Relaxed structures from a DFT study of the aqueous equilibrium [Ge(HO2)(OH)5]²⁻ + H2O2 ⇌ [Ge(HO2)2(OH)4]²⁻ + H2O; ligand, in any protonation state: peroxide

They can include metastable forms and fragments. Learned potentials proposed many of the starting structures.

A dissolved species (1 Ge, 6 H and 8 O atoms, charge -2, singlet), relaxed in B3LYP-D4 in a continuum of water:
15
pbc="F F F"
Ge -0.237 0.078 -0.45
O 1.436 -0.799 0.259
O 2.327 0.149 0.926
O -1.165 -0.645 1.149
O -0.306 -1.45 2.025
O 0.262 1.647 0.531
O -0.504 -1.535 -1.379
O -1.91 0.83 -0.869
O 0.682 0.731 -1.949
H 1.728 0.947 0.964
H -2.397 0.198 -1.417
H 0.555 -1.392 1.519
H 0.832 1.68 -1.831
H -0.287 1.688 1.328
H -1.015 -2.126 -0.807

A dissolved species (1 Ge, 4 H and 7 O atoms, charge -2, singlet), relaxed in B3LYP-D4 in a continuum of water:
12
pbc="F F F"
Ge -0.202 0.45 -0.143
O -1.206 -1.064 0.301
O -0.486 -2.176 0.921
O 1.431 -0.269 0.488
O 1.641 -1.601 -0.128
O 0.049 1.839 1.032
O 0.383 0.529 -1.872
O -1.805 1.216 -0.724
H 0.483 -2.096 0.451
H 0.851 1.678 1.556
H 1.218 0.035 -1.917
H -2.357 1.458 0.034

A dissolved species (1 Ge, 6 H and 8 O atoms, charge -2, singlet), relaxed in B3LYP-D4 in a continuum of water:
15
pbc="F F F"
Ge -0.297 0.206 -0.418
O 1.392 -0.742 0.126
O 2.324 0.132 0.839
O -1.183 -0.614 1.161
O -0.304 -1.505 1.926
O 0.253 1.665 0.699
O -0.655 -1.36 -1.414
O -1.936 1.037 -0.768
O 0.56 0.999 -1.886
H 1.733 0.925 0.983
H -2.458 0.454 -1.338
H 0.535 -1.43 1.391
H 1.437 0.602 -1.983
H -0.242 1.591 1.529
H -1.161 -1.96 -0.848

A dissolved species (1 Ge, 6 H and 8 O atoms, charge -2, singlet), relaxed in B3LYP-D4 in a continuum of water:
15
pbc="F F F"
Ge -0.178 -0.021 -0.328
O -1.26 0.824 2.208
O -0.148 1.122 1.298
O 2.551 0.688 -0.85
O 1.19 1.208 -1.001
O -1.54 -1.089 0.469
O -0.127 -1.104 -1.86
O -1.448 1.13 -1.106
O 1.219 -1.087 0.472
H -1.612 -0.008 1.788
H 2.369 -0.111 -0.28
H -1.137 -1.907 0.795
H 0.447 -0.68 -2.515
H -1.602 1.862 -0.493
H 1.274 -0.828 1.404

A dissolved species (1 Ge, 6 H and 8 O atoms, charge -2, singlet), relaxed in B3LYP-D4 in a continuum of water:
15
pbc="F F F"
Ge 0.229 -0.23 0.392
O -0.55 2.016 -1.288
O -1.147 0.946 -0.489
O -1.112 -1.167 -1.984
O -0.009 -1.515 -1.083
O 0.473 1.027 1.776
O -1.255 -1.043 1.235
O 1.506 -1.407 1.085
O 1.561 0.672 -0.655
H 0.409 1.737 -1.251
H -1.375 -0.28 -1.61
H -0.117 1.777 1.614
H -1.44 -0.547 2.046
H 1.047 -2.078 1.612
H 1.779 0.093 -1.4

A dissolved species (1 Ge, 6 H and 8 O atoms, charge -2, singlet), relaxed in B3LYP-D4 in a continuum of water:
15
pbc="F F F"
Ge -0.001 0 0
O -0.319 -0.436 1.877
O -0.26 0.755 2.727
O 0.317 0.437 -1.877
O 0.268 -0.755 -2.727
O -0.229 1.865 0.356
O 0.227 -1.865 -0.356
O -1.864 -0.204 -0.321
O 1.862 0.203 0.321
H -0.289 1.474 2.038
H 0.292 -1.473 -2.038
H -1.14 2.094 0.117
H 1.137 -2.094 -0.116
H -2.018 -0.092 -1.27
H 2.017 0.09 1.27

A dissolved species (1 Ge, 6 H and 8 O atoms, charge -2, singlet), relaxed in B3LYP-D4 in a continuum of water:
15
pbc="F F F"
Ge 0.112 -0.334 -0.386
O 0.665 1.111 0.904
O -0.313 1.338 1.968
O -0.711 1.066 -1.482
O -0.298 2.419 -1.103
O -0.427 -1.566 -1.686
O 1.747 0.031 -1.242
O -1.56 -0.435 0.577
O 0.871 -1.677 0.713
H 0.168 2.226 -0.241
H -1.319 -1.876 -1.471
H 2.429 -0.511 -0.821
H -1.034 0.715 1.666
H -1.549 -1.256 1.091
H 1.218 -1.253 1.512

A dissolved species (1 Ge, 4 H and 7 O atoms, charge -2, singlet), relaxed in B3LYP-D4 in a continuum of water:
12
pbc="F F F"
Ge 0.3 0.06 -0.108
O -0.699 1.832 -1.998
O 0.602 1.292 -1.594
O -1.254 -1.604 1.551
O 0.164 -1.295 1.34
O 0.815 1.35 1.088
O -1.4 -0.13 -0.515
O 1.739 -0.867 -0.751
H 1.882 -1.64 -0.183
H 0.776 0.966 1.978
H -1.633 -1.108 0.751
H -1.292 1.143 -1.558

A dissolved species with 12 outer waters (1 Ge, 30 H and 20 O atoms, charge -2, singlet), relaxed in B3LYP-D4 in a continuum of water:
51
pbc="F F F"
Ge -0.109 0.467 0.057
O 1.428 -0.779 0.379
O 2.696 -0.087 0.532
O -0.821 -0.252 1.796
O 0.236 -0.751 2.663
O 0.898 1.737 1.062
O -0.886 -0.984 -0.878
O -1.635 1.523 -0.016
O 0.598 1.165 -1.533
H 2.367 0.803 0.83
H -2.205 1.245 -0.754
H 0.928 -0.972 1.98
H 1.409 0.701 -1.82
H 0.687 1.644 2.004
H -1.352 -1.601 -0.277
O -0.824 1.248 -3.854
H -0.433 0.581 -4.437
H -0.297 1.191 -3.013
O 2.885 -0.42 -2.299
H 3.034 -0.374 -1.333
H 2.216 -1.132 -2.418
O -2.913 0.082 -2.38
H -2.248 -0.428 -1.854
H -2.339 0.538 -3.034
O -0.135 -3.176 3.928
H 0.657 -3.266 4.479
H -0.053 -2.285 3.51
O 0.791 4.415 0.641
H 0.887 3.448 0.842
H 0.781 4.411 -0.341
O -1.618 1.87 3.419
H -1.386 1.106 2.842
H -1.707 2.618 2.79
O 1.689 -3.431 -0.126
H 1.662 -2.476 0.128
H 1.394 -3.392 -1.057
O -1.895 3.828 1.341
H -1.009 4.214 1.164
H -1.882 3.007 0.783
O 0.736 3.822 -2.089
H 0.72 2.85 -1.884
H 1.573 3.965 -2.555
O 0.772 -2.261 -2.535
H 0.104 -1.787 -1.96
H 0.334 -2.417 -3.384
O -2.256 -2.494 1.126
H -1.812 -1.717 1.541
H -1.615 -3.235 1.232
O -0.323 -4.487 1.478
H 0.407 -4.142 0.909
H -0.139 -4.132 2.377
